Relaxed structures from a DFT study of these cases:
- MoCl5 adsorbed on a full inhibitor layer of butanethiol (bound by BuSH → C4H9S* + ½ H2; 5.9 per nm²) on bare Mo(110)
- the reaction MoCl5 → MoCl4* + Cl* at a full inhibitor layer of butanethiol (bound by BuSH → C4H9S* + ½ H2; 5.9 per nm²) on bare Mo(110)
- the reaction [C4H9S]* + MoCl5 → Cl* + [C4H9S]MoCl4* at a full inhibitor layer of butanethiol (bound by BuSH → C4H9S* + ½ H2; 5.9 per nm²) on bare Mo(110)
- the reaction MoCl5 → MoCl5* (between the inhibitors) at a full inhibitor layer of butanethiol (bound by BuSH → C4H9S* + ½ H2; 5.9 per nm²) on bare Mo(110)
- MoCl5 adsorbed on a full inhibitor layer of butanethiol (bound by BuSH → C4H9S* + ½ H2; 5.9 per nm²), less one molecule per cell, on bare Mo(110)
- the reaction [C4H9S]* + MoCl5 → Cl* + [C4H9S]MoCl4* at a full inhibitor layer of butanethiol (bound by BuSH → C4H9S* + ½ H2; 5.9 per nm²), less one molecule per cell, on bare Mo(110)
- the reaction MoCl5 → MoCl5* (between the inhibitors) at a full inhibitor layer of butanethiol (bound by BuSH → C4H9S* + ½ H2; 5.9 per nm²), less one molecule per cell, on bare Mo(110)

They can include metastable forms and reference structures, such as a clean host or a free molecule. Learned potentials proposed many of the starting structures, and made any amorphous part.

A slab (C36Cl5H81Mo89S9, net moment 0.7 μB), relaxed in r2SCAN+rVV10 with the first 44 atoms held:
220
Lattice="12.9631 0 0 -6.1003 11.8623 0 0 0 32.5" pbc="T T F"
Mo 6.482 0 6
Mo 9.15 0.539 6
Mo 11.819 1.078 6
Mo 1.525 1.618 6
Mo 4.194 2.157 6
Mo 6.863 2.696 6
Mo 9.532 3.235 6
Mo -0.762 3.774 6
Mo 1.906 4.314 6
Mo 4.575 4.853 6
Mo 7.244 5.392 6
Mo -3.05 5.931 6
Mo -0.381 6.47 6
Mo 2.288 7.01 6
Mo 4.957 7.549 6
Mo 7.625 8.088 6
Mo -2.669 8.627 6
Mo 0 9.166 6
Mo 2.669 9.706 6
Mo 5.338 10.245 6
Mo -4.957 10.784 6
Mo -2.288 11.323 6
Mo 0 0 8.223
Mo 2.669 0.539 8.223
Mo 5.338 1.078 8.223
Mo 8.007 1.618 8.223
Mo 10.676 2.157 8.223
Mo 0.381 2.696 8.223
Mo 3.05 3.235 8.223
Mo 5.719 3.774 8.223
Mo 8.388 4.314 8.223
Mo -1.906 4.853 8.223
Mo 0.763 5.392 8.223
Mo 3.431 5.931 8.223
Mo 6.1 6.47 8.223
Mo 8.769 7.01 8.223
Mo -1.525 7.549 8.223
Mo 1.144 8.088 8.223
Mo 3.813 8.627 8.223
Mo 6.482 9.166 8.223
Mo -3.813 9.706 8.223
Mo -1.144 10.245 8.223
Mo 1.525 10.784 8.223
Mo 4.194 11.323 8.223
Mo -0.76 3.755 10.445
Mo 1.88 4.331 10.373
Mo -3.031 5.931 10.424
Mo -0.43 6.496 10.4
Mo 2.323 7.014 10.437
Mo 7.615 8.083 10.41
Mo -2.675 8.624 10.447
Mo 0.021 9.171 10.413
Mo 2.691 9.695 10.443
Mo -2.306 11.364 10.434
Mo 0.404 11.845 10.448
Mo 9.14 0.522 10.475
Mo 11.812 1.073 10.469
Mo 1.524 1.628 10.482
Mo 4.186 2.159 10.476
Mo 6.85 2.694 10.509
Mo 9.563 3.257 10.452
Mo 4.559 4.842 10.457
Mo 7.247 5.372 10.483
Mo 4.97 7.52 10.502
Mo 5.327 10.249 10.458
Mo -4.955 10.784 10.456
Mo 8.116 1.701 12.548
Mo 0.767 5.41 12.468
Mo 1.163 8.044 12.498
Mo -1.171 10.228 12.526
Mo 0.015 0 12.644
Mo 3.038 3.253 12.566
Mo 6.06 6.414 12.625
Mo 8.834 7.014 12.594
Mo -3.794 9.781 12.601
Mo 10.721 2.175 12.677
Mo 0.377 2.755 12.67
Mo 5.782 3.761 12.712
Mo 8.338 4.314 12.696
Mo -1.91 4.884 12.703
Mo 3.321 5.851 12.716
Mo -1.48 7.645 12.715
Mo 6.522 9.194 12.654
Mo 4.199 11.234 12.683
Mo 2.618 0.516 12.756
Mo 5.429 0.923 12.751
Mo 3.868 8.563 12.756
Mo 1.434 10.754 12.783
S 3.922 1.929 14.326
Cl 7.327 7.605 14.311
S -0.086 9.102 14.347
S 7.137 0.565 14.426
S -1.346 3.442 14.527
S 1.674 4.567 14.472
S -2.655 6.503 14.456
S 4.363 6.975 14.543
S -4.701 10.956 14.643
Cl 10.412 0.762 14.665
Cl 3.331 9.92 14.847
S 7.049 3.837 14.859
Mo 5.836 10.744 14.91
H 3.959 3.676 15.872
H -0.216 5.046 15.874
H 0.971 6.338 15.931
H -2.846 11.798 15.859
C 3.734 2.621 16.027
H 9.858 2.631 15.978
H 10.003 4.372 16.01
C 0.839 5.262 16.021
H 2.984 5.9 16.027
H 6.712 6.017 16.008
H 2.589 7.619 15.988
H -3.581 8.042 16.023
C 10.567 3.444 16.076
C 3.39 6.891 16.132
C -3.34 6.981 16.127
H -1.673 8.897 16.087
C -0.72 9.422 16.074
H -0.936 10.491 16.068
C 7.23 0.192 16.241
H 2.662 2.532 16.201
H 8.679 6.442 16.181
C -3.87 11.616 16.178
H 5.451 4.85 16.331
C 6.533 4.972 16.252
H 1.452 11.019 16.263
H 1.717 0.697 16.367
Cl 6.264 8.96 16.502
H 6.199 0.257 16.579
H 9.171 0.84 16.848
H 7.962 2.112 16.791
H 5.596 2.268 17.025
Cl 12.071 0.097 17.125
C 8.13 1.073 17.073
H 1.182 9.397 17.107
H 4.419 0.969 17.238
C 4.535 2.055 17.174
H -0.807 2.54 17.171
C 0.165 9.019 17.234
C -1.556 3.318 17.328
H 2.476 4.626 17.271
C 1.389 4.692 17.317
H -1.522 7.153 17.289
H 0.258 7.931 17.267
H -3.17 9.945 17.322
C -2.508 6.692 17.353
H 5.156 7.009 17.363
H -4.91 10.184 17.395
C -3.954 10.705 17.388
H 1.037 3.666 17.452
H -1.029 4.248 17.522
H 8.288 4.733 17.483
H -2.342 5.621 17.453
C 4.077 7.037 17.479
C 7.207 4.575 17.562
H 3.885 9.166 17.64
H 7.082 3.504 17.735
H 3.813 6.159 18.082
C 3.689 8.285 18.256
H 10.129 1.981 18.374
H 4.112 3.776 18.377
H 1.408 6.55 18.375
C 4.032 2.689 18.472
C 1.032 5.537 18.538
H -3.405 8.262 18.53
H 2.614 8.261 18.457
C -0.432 9.53 18.548
H -0.463 10.626 18.518
C 7.895 0.854 18.575
H 2.964 2.474 18.575
C 10.597 2.945 18.56
H -0.055 5.629 18.632
H 6.747 6.392 18.647
H 8.706 6.757 18.584
C -3.253 7.184 18.593
H -1.477 9.211 18.603
H 2.509 10.674 18.608
H 1.547 0.441 18.666
H 9.788 3.667 18.722
C -3.828 11.483 18.696
H 3.266 0.071 18.775
H 6.841 0.626 18.757
C 6.67 5.31 18.79
H 5.601 5.107 18.893
H 3.734 11.849 19.021
H 8.095 1.787 19.11
C 2.675 11.611 19.14
H 5.522 8.519 19.368
C 4.454 8.402 19.566
H -0.715 2.092 19.655
C 4.768 2.245 19.724
H 5.828 2.485 19.663
C 11.464 2.839 19.805
C 1.619 4.99 19.833
H 2.711 5.024 19.815
H 0.379 7.984 19.842
C 0.3 9.072 19.804
H -5.071 10.141 19.849
H 4.682 1.167 19.882
C -2.549 6.821 19.892
H 1.311 9.472 19.853
C -4.095 10.626 19.926
H -1.018 3.792 20.042
H 1.322 3.952 19.997
H 8.446 5.129 20.033
H -2.398 5.741 19.969
H -1.568 7.291 19.958
H -3.339 9.846 20.048
C 7.381 4.905 20.076
H 4.128 9.269 20.144
H 4.315 7.511 20.187
H 2.474 11.441 20.2
H 7.285 3.833 20.264
H 4.362 2.742 20.608
H 10.877 2.538 20.675
H 1.285 5.573 20.695
H -0.232 9.398 20.7
H -3.13 7.139 20.759
H -4.09 11.231 20.836
H 6.965 5.431 20.937

A slab (C32ClH72Mo88S8), relaxed in r2SCAN+rVV10 with the first 44 atoms held:
201
Lattice="12.9631 0 0 -6.1003 11.8623 0 0 0 32.5" pbc="T T F"
Mo 6.482 0 6
Mo 9.15 0.539 6
Mo 11.819 1.078 6
Mo 1.525 1.618 6
Mo 4.194 2.157 6
Mo 6.863 2.696 6
Mo 9.532 3.235 6
Mo -0.762 3.774 6
Mo 1.906 4.314 6
Mo 4.575 4.853 6
Mo 7.244 5.392 6
Mo -3.05 5.931 6
Mo -0.381 6.47 6
Mo 2.288 7.01 6
Mo 4.957 7.549 6
Mo 7.625 8.088 6
Mo -2.669 8.627 6
Mo 0 9.166 6
Mo 2.669 9.706 6
Mo 5.338 10.245 6
Mo -4.957 10.784 6
Mo -2.288 11.323 6
Mo 0 0 8.223
Mo 2.669 0.539 8.223
Mo 5.338 1.078 8.223
Mo 8.007 1.618 8.223
Mo 10.676 2.157 8.223
Mo 0.381 2.696 8.223
Mo 3.05 3.235 8.223
Mo 5.719 3.774 8.223
Mo 8.388 4.314 8.223
Mo -1.906 4.853 8.223
Mo 0.763 5.392 8.223
Mo 3.431 5.931 8.223
Mo 6.1 6.47 8.223
Mo 8.769 7.01 8.223
Mo -1.525 7.549 8.223
Mo 1.144 8.088 8.223
Mo 3.813 8.627 8.223
Mo 6.482 9.166 8.223
Mo -3.813 9.706 8.223
Mo -1.144 10.245 8.223
Mo 1.525 10.784 8.223
Mo 4.194 11.323 8.223
Mo 9.146 0.543 10.442
Mo 11.84 1.069 10.444
Mo 1.563 1.617 10.431
Mo -0.725 3.758 10.422
Mo 1.92 4.344 10.435
Mo 4.567 4.869 10.445
Mo 4.948 7.551 10.443
Mo 7.582 8.109 10.429
Mo 2.638 9.703 10.382
Mo 5.304 10.25 10.445
Mo -2.275 11.356 10.43
Mo 0.384 11.858 10.438
Mo 4.198 2.178 10.469
Mo 6.865 2.695 10.503
Mo 9.56 3.249 10.477
Mo 7.269 5.366 10.469
Mo 9.913 5.923 10.484
Mo -0.418 6.471 10.458
Mo 2.277 7.004 10.467
Mo -2.692 8.625 10.489
Mo -0.015 9.148 10.464
Mo -4.977 10.774 10.471
Mo 3.755 8.652 12.537
Mo 2.596 0.461 12.627
Mo 8.131 1.679 12.63
Mo 10.681 2.083 12.619
Mo 0.429 2.658 12.574
Mo 3.121 3.226 12.602
Mo 0.844 5.36 12.613
Mo 6.039 6.452 12.559
Mo 8.587 7.144 12.641
Mo 1.112 8.109 12.603
Mo -3.772 9.797 12.601
Mo -1.183 10.191 12.609
Mo 1.558 10.785 12.571
Mo 4.221 11.328 12.561
Mo 6.823 11.827 12.574
Mo 5.793 3.791 12.653
Mo -1.732 4.733 12.654
Mo -1.575 7.455 12.723
Mo 5.374 0.985 12.783
Mo 8.387 4.407 12.792
Mo 3.433 5.957 12.766
Mo 6.41 9.169 12.773
S -3.047 5.948 14.256
S 7.096 0.387 14.38
S 3.685 1.683 14.385
S 4.913 7.698 14.37
S -0.966 2.927 14.511
S -0.528 8.828 14.476
Cl 8.202 8.835 14.617
S 2.097 5.052 14.658
S 6.981 3.725 14.766
H 11.576 0.784 15.501
H 6.976 5.961 15.752
H 2.17 7.18 15.845
C 11.701 1.781 15.936
H 5.425 5.144 15.91
C 6.506 5.008 16.008
H -2.352 9.136 16.018
C 3.664 2.275 16.127
C -3.083 6.203 16.088
C 1.725 6.208 16.065
H 0.64 6.332 16.065
C -1.288 9.374 16.089
H -1.208 10.463 16.054
C 7.073 0.594 16.209
H 2.752 2.875 16.184
H 4.516 2.96 16.171
H -2.682 7.205 16.234
C 4.662 8.086 16.191
H 3.817 8.78 16.194
H 8.728 1.897 16.32
H 6.362 1.403 16.385
H 10.749 2.088 16.367
H 8.824 6.215 16.359
H 6.184 9.588 16.363
H 9.169 0.2 16.49
H 0.769 1.447 16.54
H -1.266 5.16 16.558
H 0.581 11.518 16.604
H 10.252 4.176 16.685
H 4.358 7.143 16.651
C 8.424 0.951 16.78
H 6.72 7.972 16.769
C -2.312 5.176 16.885
C 5.881 8.666 16.872
C -0.166 1.815 16.978
H 4.603 0.598 17.106
H 2.854 0.583 17.192
C 3.729 1.241 17.23
H 0.015 2.848 17.298
H 3.288 5.346 17.27
H -0.689 7.708 17.306
C -0.631 8.801 17.324
H 0.439 9.044 17.321
H 7.953 4.282 17.43
C 6.878 4.497 17.389
C 2.223 5.6 17.364
H 6.384 3.529 17.543
H 1.711 4.642 17.529
H 6.167 11.787 17.848
C 12.392 0.962 18.178
C 8.371 1.086 18.303
C -2.396 5.487 18.378
H 5.439 5.719 18.41
H 7.063 6.368 18.429
H 2.532 7.451 18.42
C 5.651 8.95 18.355
H 11.404 1.284 18.522
H 4.568 2.748 18.512
C 6.492 5.439 18.521
H -2.098 6.527 18.548
H 4.941 9.777 18.463
H 9.293 1.565 18.649
H 7.558 1.77 18.576
C 3.809 1.96 18.58
C 2.014 6.497 18.578
H -2.352 9.085 18.584
C -1.286 9.344 18.591
H 7.474 10.111 18.57
H -1.248 10.437 18.562
H 9.522 5.418 18.702
H 0.952 6.743 18.663
H 1.147 11.138 18.749
H 2.863 2.478 18.766
H 5.185 8.081 18.834
H 2.896 10.926 18.771
H -0.477 4.653 18.938
H 1.39 0.65 19.042
C 2.089 11.619 19.024
H 11.145 3.517 19.08
H 7.637 8.428 19.052
C 6.959 9.285 19.065
C -1.529 4.562 19.221
C 0.411 1.029 19.337
H 5.15 0.619 19.628
C 4.15 1.044 19.747
H 0.542 2.06 19.676
H 3.446 0.211 19.826
H 3.56 5.61 19.82
C 6.718 4.825 19.897
C 2.494 5.85 19.87
C -0.639 8.845 19.877
H 0.429 9.077 19.894
H 6.104 3.93 20.029
H 7.762 4.527 20.028
H -0.74 7.761 19.98
H 1.958 4.915 20.06
H 6.796 9.567 20.107
H 2.085 11.747 20.109
H 0.069 0.436 20.187
H -1.611 4.792 20.285
H 4.13 1.586 20.695
H 6.467 5.524 20.697
H 2.338 6.504 20.731
H -1.097 9.306 20.755

A slab (C32Cl5H72Mo89S8, net moment 1.9 μB), relaxed in r2SCAN+rVV10 with the first 44 atoms held:
206
Lattice="12.9631 0 0 -6.1003 11.8623 0 0 0 30" pbc="T T F"
Mo 6.482 0 6
Mo 9.15 0.539 6
Mo 11.819 1.078 6
Mo 1.525 1.618 6
Mo 4.194 2.157 6
Mo 6.863 2.696 6
Mo 9.532 3.235 6
Mo -0.762 3.774 6
Mo 1.906 4.314 6
Mo 4.575 4.853 6
Mo 7.244 5.392 6
Mo -3.05 5.931 6
Mo -0.381 6.47 6
Mo 2.288 7.01 6
Mo 4.957 7.549 6
Mo 7.625 8.088 6
Mo -2.669 8.627 6
Mo 0 9.166 6
Mo 2.669 9.706 6
Mo 5.338 10.245 6
Mo -4.957 10.784 6
Mo -2.288 11.323 6
Mo 0 0 8.223
Mo 2.669 0.539 8.223
Mo 5.338 1.078 8.223
Mo 8.007 1.618 8.223
Mo 10.676 2.157 8.223
Mo 0.381 2.696 8.223
Mo 3.05 3.235 8.223
Mo 5.719 3.774 8.223
Mo 8.388 4.314 8.223
Mo -1.906 4.853 8.223
Mo 0.763 5.392 8.223
Mo 3.431 5.931 8.223
Mo 6.1 6.47 8.223
Mo 8.769 7.01 8.223
Mo -1.525 7.549 8.223
Mo 1.144 8.088 8.223
Mo 3.813 8.627 8.223
Mo 6.482 9.166 8.223
Mo -3.813 9.706 8.223
Mo -1.144 10.245 8.223
Mo 1.525 10.784 8.223
Mo 4.194 11.323 8.223
Mo 11.792 1.094 10.436
Mo 1.546 1.602 10.435
Mo 6.839 2.717 10.445
Mo 1.884 4.345 10.435
Mo 7.263 5.366 10.425
Mo -3.046 5.945 10.449
Mo 2.311 7.002 10.438
Mo 7.606 8.097 10.443
Mo -2.653 8.612 10.445
Mo 2.648 9.723 10.431
Mo 5.362 10.217 10.422
Mo -2.31 11.342 10.42
Mo 0.395 11.847 10.433
Mo 9.137 0.542 10.457
Mo 4.181 2.166 10.459
Mo 9.554 3.238 10.507
Mo -0.774 3.757 10.467
Mo 4.551 4.86 10.462
Mo -0.387 6.462 10.503
Mo 4.974 7.55 10.451
Mo 0.009 9.168 10.453
Mo -4.956 10.778 10.458
Mo 5.305 1.052 12.566
Mo 7.951 1.612 12.594
Mo 0.391 2.705 12.561
Mo 3.054 3.262 12.622
Mo 8.377 4.313 12.65
Mo 0.852 5.428 12.603
Mo 6.137 6.456 12.576
Mo 8.771 6.982 12.585
Mo 1.171 8.065 12.608
Mo 3.822 8.649 12.555
Mo -3.798 9.69 12.565
Mo -1.156 10.27 12.557
Mo 4.214 11.27 12.562
Mo 6.837 11.841 12.553
Mo 10.622 2.069 12.745
Mo 5.751 3.778 12.696
Mo 3.438 5.923 12.661
Mo -1.477 7.58 12.732
Mo 2.615 0.508 12.765
Mo -1.902 4.868 12.764
Mo 6.503 9.166 12.772
Mo 1.523 10.785 12.757
S 5.048 7.648 14.347
S 9.071 0.37 14.355
S 3.95 1.898 14.367
S -0.99 3.309 14.378
S 0.107 9.363 14.369
S -4.901 10.906 14.386
S -2.813 6.497 14.472
S 7.215 3.557 14.647
H 1.499 4.03 15.447
H 7.445 5.725 15.731
H 0.503 5.422 15.822
H -2.728 8.374 15.898
H 1.132 0.64 16.128
C -0.459 3.527 16.128
C 7.287 4.708 16.102
C -2.83 7.313 16.142
C 9.151 0.243 16.198
H 11.257 0.617 16.211
C 4.028 2.277 16.175
H 4.176 3.358 16.191
C 0.764 4.413 16.169
C 4.954 7.483 16.184
C 0.147 9.799 16.17
H 0.27 10.884 16.16
C -4.943 11.409 16.181
H 6.064 1.653 16.339
H 5.154 6.428 16.375
H 3.915 7.688 16.442
H 2.188 9.201 16.386
H 3.061 11.032 16.393
H -0.246 2.52 16.491
H 9.123 7.138 16.523
H 6.906 8.352 16.456
H -2.841 11.097 16.467
H 8.217 0.671 16.571
H 3.036 2.062 16.579
H 9.351 4.376 16.568
H 6.305 4.646 16.579
H -0.847 9.569 16.559
H 7.062 11.054 16.565
H 10.274 2.004 16.661
H -1.307 3.929 16.683
H 3.263 5.158 16.686
H -0.783 6.967 16.661
C 10.371 0.922 16.782
C 5.138 1.566 16.919
C 5.919 8.372 16.938
C 1.246 9.11 16.942
H 5.57 9.411 16.894
H 4.912 0.5 17.008
C 8.374 4.225 17.046
H 1.041 8.038 17.009
C -3.778 10.911 17.008
C -1.774 6.831 17.106
H -3.858 9.827 17.139
H 8.262 3.142 17.174
H -1.896 5.76 17.284
H 2.299 6.428 17.424
C 1.407 4.467 17.548
C 2.614 5.388 17.537
H 1.704 3.456 17.847
H 2.47 0.819 18.226
H 5.484 3.264 18.189
H 1.517 10.794 18.248
C 10.55 0.565 18.258
C 5.327 2.185 18.303
H 0.695 4.796 18.312
H 8.485 5.96 18.327
H -1.714 8.642 18.265
C 1.395 9.709 18.34
H 4.574 11.341 18.345
H -0.298 1.051 18.375
C 8.336 4.879 18.423
H 6.44 6.886 18.392
C -1.853 7.57 18.44
C 6.034 7.902 18.389
C -3.751 11.603 18.372
H 7.414 1.631 18.504
H 3.192 5.321 18.459
H 3.5 9.29 18.548
H 9.632 0.804 18.806
H 5.038 7.815 18.831
H 7.915 8.887 18.84
H -1.687 11.078 18.81
C 11.733 1.273 18.902
H 4.408 2.083 18.89
H 11.603 2.357 18.897
H 7.34 4.744 18.857
H -2.863 7.465 18.853
H 0.469 9.556 18.902
H -4.723 11.482 18.859
H 10.388 4.408 18.966
C 6.485 1.583 19.081
H 0.188 7.13 19.05
C 2.572 9.124 19.103
C 6.901 8.812 19.243
H 6.295 0.537 19.33
H 2.462 8.05 19.269
H 6.486 9.823 19.289
C -2.663 11.091 19.306
C 9.377 4.295 19.367
C -0.828 7.07 19.445
H 9.199 3.229 19.527
H -2.879 10.075 19.643
H -1.002 6.027 19.715
H 11.865 0.967 19.94
H 6.632 2.114 20.021
H 2.683 9.592 20.082
H -2.578 11.729 20.188
H 9.352 4.783 20.342
H 6.975 8.439 20.266
H -0.852 7.649 20.369
Cl 1.773 2.573 20.507
Cl 5.063 4.901 20.576
Cl 1.95 5.807 21.037
Mo 3.279 3.898 21.609
Cl 4.598 1.974 22.025
Cl 2.967 4.272 23.79

A slab (C32Cl5H72Mo89S8, net moment 2 μB), relaxed in r2SCAN+rVV10 with the first 44 atoms held:
206
Lattice="12.9631 0 0 -6.1003 11.8623 0 0 0 30" pbc="T T F"
Mo 6.482 0 6
Mo 9.15 0.539 6
Mo 11.819 1.078 6
Mo 1.525 1.618 6
Mo 4.194 2.157 6
Mo 6.863 2.696 6
Mo 9.532 3.235 6
Mo -0.762 3.774 6
Mo 1.906 4.314 6
Mo 4.575 4.853 6
Mo 7.244 5.392 6
Mo -3.05 5.931 6
Mo -0.381 6.47 6
Mo 2.288 7.01 6
Mo 4.957 7.549 6
Mo 7.625 8.088 6
Mo -2.669 8.627 6
Mo 0 9.166 6
Mo 2.669 9.706 6
Mo 5.338 10.245 6
Mo -4.957 10.784 6
Mo -2.288 11.323 6
Mo 0 0 8.223
Mo 2.669 0.539 8.223
Mo 5.338 1.078 8.223
Mo 8.007 1.618 8.223
Mo 10.676 2.157 8.223
Mo 0.381 2.696 8.223
Mo 3.05 3.235 8.223
Mo 5.719 3.774 8.223
Mo 8.388 4.314 8.223
Mo -1.906 4.853 8.223
Mo 0.763 5.392 8.223
Mo 3.431 5.931 8.223
Mo 6.1 6.47 8.223
Mo 8.769 7.01 8.223
Mo -1.525 7.549 8.223
Mo 1.144 8.088 8.223
Mo 3.813 8.627 8.223
Mo 6.482 9.166 8.223
Mo -3.813 9.706 8.223
Mo -1.144 10.245 8.223
Mo 1.525 10.784 8.223
Mo 4.194 11.323 8.223
Mo 11.788 1.092 10.417
Mo 1.545 1.602 10.428
Mo -0.77 3.764 10.447
Mo 1.883 4.34 10.427
Mo 7.263 5.369 10.423
Mo 2.311 6.997 10.431
Mo 7.606 8.096 10.44
Mo -2.65 8.611 10.442
Mo 0.007 9.162 10.446
Mo 5.354 10.227 10.434
Mo -4.956 10.786 10.445
Mo -2.304 11.345 10.421
Mo 9.136 0.52 10.463
Mo 4.185 2.159 10.459
Mo 6.842 2.708 10.455
Mo 9.528 3.233 10.518
Mo 4.563 4.862 10.452
Mo -3.045 5.951 10.452
Mo -0.394 6.455 10.517
Mo 4.975 7.559 10.464
Mo 2.662 9.706 10.458
Mo 0.412 11.86 10.467
Mo 12.914 0.003 12.546
Mo 0.361 2.714 12.534
Mo -3.796 9.695 12.548
Mo 5.278 1.057 12.591
Mo 10.645 2.102 12.636
Mo 3.058 3.24 12.593
Mo 8.393 4.315 12.614
Mo 0.847 5.418 12.614
Mo 3.424 5.897 12.611
Mo 6.121 6.472 12.596
Mo 8.774 6.991 12.586
Mo 1.188 8.05 12.602
Mo 3.832 8.621 12.591
Mo -1.179 10.28 12.558
Mo 4.194 11.31 12.593
Mo 5.727 3.812 12.655
Mo 6.523 9.201 12.742
Mo 2.594 0.509 12.765
Mo 7.965 1.627 12.793
Mo -1.897 4.868 12.802
Mo -1.471 7.6 12.766
Mo 1.463 10.728 12.758
S 8.875 0.071 14.408
S 3.872 1.876 14.384
S -1.011 3.255 14.418
S 5.335 7.823 14.411
S 0.012 9.23 14.358
S -4.938 10.877 14.351
S 7.229 3.281 14.517
S -2.807 6.464 14.459
H 1.576 4.264 14.789
H 0.449 5.544 15.271
H 3.705 5.211 15.497
C 0.975 4.643 15.637
H 2.761 6.698 15.625
H 7.904 5.141 15.842
H 9.087 3.818 15.925
C -0.033 3.569 15.971
C 8.025 4.066 16.002
H 7.037 7.825 16.054
C 8.848 0.055 16.244
H 1.556 0.429 16.217
C 3.948 2.083 16.219
H 0.441 2.613 16.207
C 3.104 5.824 16.186
C 5.958 7.68 16.155
H -2.436 7.998 16.237
C 0.088 9.509 16.196
C -4.972 11.287 16.162
C -2.789 6.966 16.25
H 0.385 10.554 16.293
H 5.795 1.039 16.392
H 4.355 3.086 16.37
H 5.767 6.64 16.432
H 2.006 8.582 16.398
H 6.933 11.347 16.425
H 10.95 0.38 16.466
H 7.886 0.479 16.537
H 10.003 1.853 16.47
H 9.123 6.966 16.549
H 2.78 10.861 16.525
H 2.921 2.078 16.59
H -0.939 9.417 16.559
H 4.386 0.033 16.678
C 1.944 5.02 16.742
H -0.941 6.015 16.75
H -3.19 10.213 16.653
C 10.014 0.819 16.833
H -0.722 3.83 16.772
H 0.661 7.539 16.803
C 4.808 1.026 16.872
C 1.033 8.564 16.901
H 5.597 9.673 16.875
H 3.753 6.151 16.998
H -4.669 9.314 16.954
C -4.216 10.308 17.029
H -2.373 5.057 17.098
C -1.961 6.069 17.137
H 4.242 8.572 17.087
C 5.335 8.642 17.143
H 2.323 4.127 17.235
C 7.413 3.611 17.31
H 7.417 2.517 17.363
H 6.365 3.927 17.367
H 1.435 5.58 17.532
C 9.981 0.796 18.358
C 4.939 1.265 18.375
H 9.231 3.864 18.425
H 8.177 5.27 18.448
C 1.198 8.921 18.379
C 8.181 4.173 18.505
H 1.737 9.873 18.458
C -4.2 10.775 18.482
H -3.772 11.779 18.527
H 6.881 0.326 18.633
H 12.129 0.87 18.642
H 5.277 2.287 18.561
H 11.361 2.448 18.629
C -1.922 6.543 18.587
H -1.402 7.506 18.634
C 5.795 8.322 18.566
H 6.891 8.291 18.589
H 9.092 1.328 18.71
H 2.862 7.553 18.74
H 3.774 11.624 18.702
H 3.95 1.209 18.834
H 5.452 7.315 18.832
H 0.213 9.106 18.82
H -5.23 10.879 18.84
H -2.942 6.732 18.939
H -0.587 11.108 18.897
C 5.867 0.268 19.042
C 11.234 1.412 18.956
H -2.405 9.703 19.049
Cl 1.476 2.566 19.121
H -0.253 5.255 19.133
H 1.301 6.936 19.247
C 1.906 7.841 19.181
Cl 4.005 4.726 19.383
C -3.431 9.842 19.402
H 5.649 10.334 19.374
C -1.243 5.533 19.503
H -3.898 8.855 19.451
H -1.83 4.616 19.58
C 5.292 9.325 19.593
H 4.2 9.352 19.609
C 7.61 3.726 19.843
H 7.618 2.636 19.929
H 11.22 1.412 20.047
H 6.577 4.057 19.961
H 5.931 0.45 20.116
H 2.097 8.165 20.204
H -3.384 10.241 20.415
H -1.115 5.928 20.511
H 5.628 9.064 20.597
H 8.195 4.127 20.672
Mo 2.593 3.44 20.935
Cl 4.467 2.451 21.726
Cl 1.91 5.387 21.851
Cl 1.212 2.166 22.334
